Relaxed structures: Cmm2 V2MoO8(010) on I41/amd ScVO4(110)

4 cells of V2MoO8(010) on 2 of ScVO4(110), with [101] along [1-1-1]; the film is strained by +5.0% and −4.5% in the plane and −0.3% along its normal. The learned potential PET-MAD placed the film on the substrate, for up to three pairs of terminations. DFT then relaxed up to 6 Å on each side of the interface, with the rest of the substrate held and the rest of the film rigid, and the same atoms of each slab alone.

The interface (12 Mo, 160 O, 16 Sc and 40 V atoms), relaxed in r2SCAN+rVV10:
228
Lattice="5.6838 0 0 0.9006 10.3123 0 0 0 60.48" pbc="T T F"
O 4.35 1.105 6.568
O 4.649 4.062 6.564
O 1.959 6.261 6.568
O 2.258 9.218 6.564
V 4.491 2.584 7.402
V 2.1 7.74 7.402
Sc 2.845 0.009 7.66
Sc 0.453 5.165 7.66
O 3.073 2.284 8.372
O 5.895 2.877 8.389
O 0.681 7.44 8.372
O 3.503 8.033 8.389
O 1.391 0.424 9.023
O 1.903 4.738 9.025
O 4.683 5.58 9.023
O 5.195 9.895 9.025
V 0.002 0.001 9.928
Sc 1.649 2.58 9.872
V 3.294 5.157 9.928
Sc 4.941 7.736 9.872
O 3.491 3.754 10.845
O 1.099 8.91 10.845
O 5.491 1.397 10.855
O 3.099 6.554 10.855
O 2.659 1.418 11.384
O 0.637 3.737 11.387
O 5.951 6.574 11.384
O 3.929 8.893 11.387
V 2.842 0 12.312
Sc 4.488 2.578 12.312
V 0.45 5.156 12.312
Sc 2.096 7.734 12.312
O 4.21 0.423 13.237
O 4.766 4.733 13.237
O 1.818 5.579 13.237
O 2.374 9.889 13.237
O 0.278 2.155 13.782
O 3.014 3.001 13.782
O 3.57 7.311 13.782
O 6.306 8.157 13.782
Sc 0 0 14.707
V 1.646 2.578 14.707
Sc 3.292 5.156 14.707
V 4.938 7.734 14.707
O 1.838 1.159 15.633
O 1.454 3.997 15.633
O 5.13 6.315 15.633
O 4.747 9.153 15.633
O 4.68 1.159 16.177
O 4.296 3.997 16.177
O 2.288 6.315 16.177
O 1.905 9.153 16.177
Sc 2.842 0 17.102
V 4.488 2.578 17.102
Sc 0.45 5.156 17.102
V 2.096 7.734 17.102
O 3.12 2.155 18.028
O 5.856 3.001 18.028
O 0.728 7.311 18.028
O 3.465 8.157 18.028
O 1.368 0.423 18.572
O 1.924 4.733 18.572
O 4.66 5.579 18.572
O 5.216 9.889 18.572
V 0 0 19.498
Sc 1.646 2.578 19.498
V 3.292 5.156 19.498
Sc 4.938 7.734 19.498
O 5.499 1.415 20.422
O 3.466 3.727 20.412
O 3.096 6.565 20.432
O 1.095 8.892 20.41
O 0.615 3.773 20.899
O 2.644 1.396 20.999
O 5.959 6.583 20.957
O 3.974 8.9 20.981
Sc 4.452 2.543 21.876
V 6.109 5.151 21.855
Sc 2.063 7.755 21.901
V 3.756 10.293 21.93
O 4.235 0.417 22.837
O 4.714 4.793 22.754
O 1.763 5.524 22.841
O 2.346 9.82 22.783
O 0.251 2.422 23.318
O 3.506 7.246 23.325
O 3.057 3.03 23.359
O 6.325 8.031 23.459
Sc 3.264 5.103 24.125
V 1.64 2.553 24.257
V 4.856 7.682 24.303
Sc 0.923 10.125 24.364
O 1.761 1.084 24.948
O 4.669 9.081 25.09
O 1.741 3.987 25.317
O 4.747 6.233 25.329
O 4.869 0.894 25.938
O 1.869 9.152 25.943
O 3.505 4.822 26.962
O 0.669 5.29 27.132
O 2.925 2.357 27.208
V 2.17 3.912 27.221
V 4.629 1.739 27.328
V 5.047 6.23 27.289
O 3.064 7.23 27.277
O 5.814 2.858 27.386
O 5.867 7.753 27.45
V 1.898 8.364 27.392
O 4.592 0.85 28.871
O 2.252 9.255 28.893
O 1.951 4.085 28.964
O 4.693 5.964 29.001
O 2.898 2.135 30.582
O 5.689 2.73 30.624
O 6.078 7.874 30.555
Mo 4.813 1.27 30.721
Mo 5.23 6.405 30.749
O 3.28 7.312 30.654
Mo 2.703 8.967 30.732
Mo 2.282 3.781 30.783
O 4.166 9.827 30.811
O 0.461 0.162 30.904
O 0.907 5.319 30.852
O 3.736 4.631 30.97
O 4.361 1.164 32.578
O 1.744 3.743 32.578
O 4.811 6.321 32.578
O 2.195 8.899 32.578
O 2.681 0.006 34.288
V 4.688 1.388 34.302
O 5.748 2.584 34.288
V 2.072 3.967 34.302
O 3.131 5.162 34.288
V 5.139 6.545 34.302
O 6.198 7.74 34.288
V 2.522 9.123 34.302
O 3.084 2.531 34.71
O 0.467 5.109 34.71
O 3.534 7.688 34.71
O 0.918 10.266 34.71
O 4.394 1.243 36.288
O 1.777 3.821 36.288
O 4.844 6.399 36.288
O 2.227 8.977 36.288
V 0.317 0.098 36.692
O 1.378 1.293 36.704
V 3.384 2.676 36.692
O 4.445 3.871 36.704
V 0.767 5.254 36.692
O 1.829 6.449 36.704
V 3.834 7.832 36.692
O 4.896 9.027 36.704
O 3.053 2.456 38.42
O 6.12 5.034 38.42
O 3.503 7.612 38.42
O 6.57 10.19 38.42
O 4.349 1.082 40.291
O 1.519 1.183 40.283
Mo 3.389 2.549 40.284
O 1.733 3.66 40.291
O 4.586 3.761 40.283
Mo 0.772 5.127 40.284
O 4.8 6.238 40.291
O 1.97 6.339 40.283
Mo 3.839 7.705 40.284
O 2.183 8.816 40.291
O 5.037 8.917 40.283
Mo 1.222 10.283 40.284
O 3.053 2.454 42.152
O 6.12 5.032 42.152
O 3.503 7.61 42.152
O 6.57 10.188 42.152
V 0.313 0.099 43.877
O 1.373 1.295 43.862
V 3.38 2.677 43.877
O 4.44 3.873 43.862
V 0.763 5.255 43.877
O 1.823 6.451 43.862
V 3.83 7.834 43.877
O 4.89 9.029 43.862
O 4.393 1.242 44.285
O 1.776 3.82 44.285
O 4.843 6.399 44.285
O 2.226 8.976 44.285
O 3.085 2.532 45.863
O 0.468 5.11 45.863
O 3.536 7.688 45.863
O 0.919 10.266 45.863
O 2.687 0.004 46.278
V 4.692 1.387 46.266
O 5.754 2.582 46.278
V 2.075 3.965 46.266
O 3.137 5.16 46.278
V 5.143 6.543 46.266
O 6.204 7.738 46.278
V 2.526 9.121 46.266
O 4.361 1.167 47.994
O 1.745 3.745 47.994
O 4.812 6.323 47.994
O 2.195 8.901 47.994
Mo 4.712 1.234 49.855
O 3.027 2.319 49.852
O 0.269 2.394 49.85
Mo 2.095 3.812 49.855
O 6.094 4.897 49.852
O 3.336 4.972 49.85
Mo 5.163 6.39 49.855
O 0.719 7.55 49.85
O 3.478 7.475 49.852
Mo 2.546 8.968 49.855
O 3.786 10.128 49.85
O 6.545 10.053 49.852
O 4.358 1.175 51.719
O 1.742 3.753 51.719
O 4.809 6.331 51.719
O 2.192 8.909 51.719
V 4.54 1.269 53.456
V 1.923 3.847 53.456
V 4.99 6.425 53.456
V 2.373 9.003 53.456
O 5.609 2.454 53.679
O 2.992 5.032 53.679
O 6.059 7.61 53.679
O 3.442 10.188 53.679
O 2.83 2.474 53.872
O 5.897 5.052 53.872
O 3.28 7.63 53.872
O 6.347 10.208 53.872

The strained slab of Cmm2 V2MoO8(010) alone (12 Mo, 96 O and 24 V atoms), relaxed in r2SCAN+rVV10:
132
Lattice="5.6838 0 0 0.9006 10.3123 0 0 0 40.96" pbc="T T F"
O 4.306 0.132 6.739
O 1.683 4.736 6.745
O 4.763 5.289 6.745
O 2.139 9.894 6.745
O 3.015 2.448 7.077
O 5.856 2.424 7.109
O 3.469 7.607 7.077
O 6.31 7.581 7.108
V 4.412 1.494 7.519
V 1.603 3.374 7.525
V 4.865 6.652 7.518
V 2.056 8.531 7.526
O 4.387 1.161 9.257
O 1.666 3.698 9.264
O 4.84 6.319 9.256
O 2.117 8.854 9.265
O 2.605 0.104 11.077
Mo 4.779 1.124 11.106
O 0.53 2.039 11.126
O 3.39 2.644 11.104
Mo 2.113 3.838 11.097
O 5.874 4.643 11.13
O 3.056 5.258 11.078
Mo 5.23 6.282 11.107
O 0.981 7.198 11.124
O 3.841 7.803 11.106
Mo 2.563 8.995 11.097
O 6.325 9.798 11.128
O 4.336 1.145 12.944
O 1.719 3.723 12.944
O 4.786 6.301 12.944
O 2.169 8.879 12.944
V 4.663 1.369 14.669
O 5.723 2.565 14.655
V 2.046 3.947 14.669
O 3.106 5.143 14.655
V 5.113 6.525 14.669
O 6.173 7.721 14.655
V 2.497 9.103 14.669
O 3.556 10.299 14.655
O 3.059 2.512 15.077
O 6.126 5.09 15.077
O 3.509 7.668 15.077
O 6.576 10.246 15.077
O 4.368 1.223 16.655
O 1.752 3.801 16.655
O 4.819 6.38 16.655
O 2.202 8.957 16.655
V 0.292 0.079 17.059
O 1.353 1.273 17.071
V 3.359 2.657 17.059
O 4.42 3.851 17.071
V 0.742 5.235 17.059
O 1.803 6.429 17.071
V 3.809 7.813 17.059
O 4.87 9.007 17.071
O 3.028 2.436 18.787
O 6.095 5.014 18.787
O 3.478 7.592 18.787
O 6.545 10.17 18.787
O 4.324 1.062 20.658
O 1.494 1.163 20.65
Mo 3.363 2.529 20.651
O 1.707 3.64 20.658
O 4.561 3.741 20.65
Mo 0.746 5.107 20.651
O 4.774 6.219 20.658
O 1.944 6.319 20.65
Mo 3.814 7.686 20.651
O 2.158 8.797 20.658
O 5.011 8.898 20.65
Mo 1.197 10.264 20.651
O 3.027 2.434 22.518
O 6.095 5.012 22.518
O 3.478 7.59 22.518
O 6.545 10.168 22.518
V 0.288 0.08 24.243
O 1.347 1.276 24.229
V 3.355 2.658 24.243
O 4.415 3.854 24.229
V 0.738 5.236 24.243
O 1.798 6.432 24.229
V 3.805 7.814 24.243
O 4.865 9.01 24.229
O 4.367 1.223 24.651
O 1.751 3.801 24.651
O 4.818 6.379 24.651
O 2.201 8.957 24.651
O 3.06 2.512 26.229
O 6.127 5.09 26.229
O 3.51 7.669 26.229
O 6.577 10.247 26.229
V 4.667 1.368 26.633
O 5.728 2.562 26.645
V 2.05 3.946 26.633
O 3.112 5.14 26.645
V 5.117 6.524 26.633
O 6.179 7.718 26.645
V 2.5 9.102 26.633
O 3.562 10.296 26.645
O 4.336 1.147 28.361
O 1.719 3.725 28.361
O 4.786 6.303 28.361
O 2.17 8.881 28.361
Mo 4.687 1.214 30.221
O 3.002 2.3 30.219
O 0.244 2.374 30.217
Mo 2.07 3.792 30.221
O 6.069 4.878 30.219
O 3.311 4.952 30.217
Mo 5.137 6.371 30.221
O 0.694 7.53 30.217
O 3.452 7.456 30.219
Mo 2.521 8.949 30.221
O 6.519 10.034 30.219
O 3.761 10.108 30.217
O 4.333 1.156 32.086
O 1.716 3.734 32.086
O 4.783 6.312 32.086
O 2.167 8.89 32.086
V 4.514 1.25 33.823
V 1.898 3.828 33.823
V 4.965 6.406 33.823
V 2.348 8.984 33.823
O 5.583 2.434 34.046
O 2.967 5.012 34.046
O 6.034 7.591 34.046
O 3.417 10.169 34.046
O 2.805 2.454 34.238
O 5.872 5.032 34.238
O 3.255 7.61 34.238
O 6.322 10.188 34.238
